Relaxed crystal structures

KInS2 (R-3m), relaxed in HSE06:
{"group": "R-3m", "cell": {"a": 3.898, "c": 21.852}, "sites": [["K", "3a", 0, 0, 0], ["In", "3b", 0, 0, 0.5], ["S", "6c", 0, 0, 0.2314]]}

NaLuS2 (R-3m), relaxed in HSE06:
{"group": "R-3m", "cell": {"a": 3.897, "c": 19.93}, "sites": [["Na", "3a", 0, 0, 0], ["Lu", "3b", 0, 0, 0.5], ["S", "6c", 0, 0, 0.2412]]}

BaSrS2 (R-3m), relaxed in HSE06:
{"group": "R-3m", "cell": {"a": 4.396, "c": 21.579}, "sites": [["Ba", "3a", 0, 0, 0], ["Sr", "3b", 0, 0, 0.5], ["S", "6c", 0, 0, 0.2455]]}

RaBaS2 (R-3m), relaxed in HSE06:
{"group": "R-3m", "cell": {"a": 4.598, "c": 22.548}, "sites": [["Ra", "3a", 0, 0, 0], ["Ba", "3b", 0, 0, 0.5], ["S", "6c", 0, 0, 0.2476]]}

NaAlS2 (R-3m), relaxed in HSE06:
{"group": "R-3m", "cell": {"a": 3.545, "c": 19.696}, "sites": [["Na", "3a", 0, 0, 0], ["Al", "3b", 0, 0, 0.5], ["S", "6c", 0, 0, 0.2335]]}
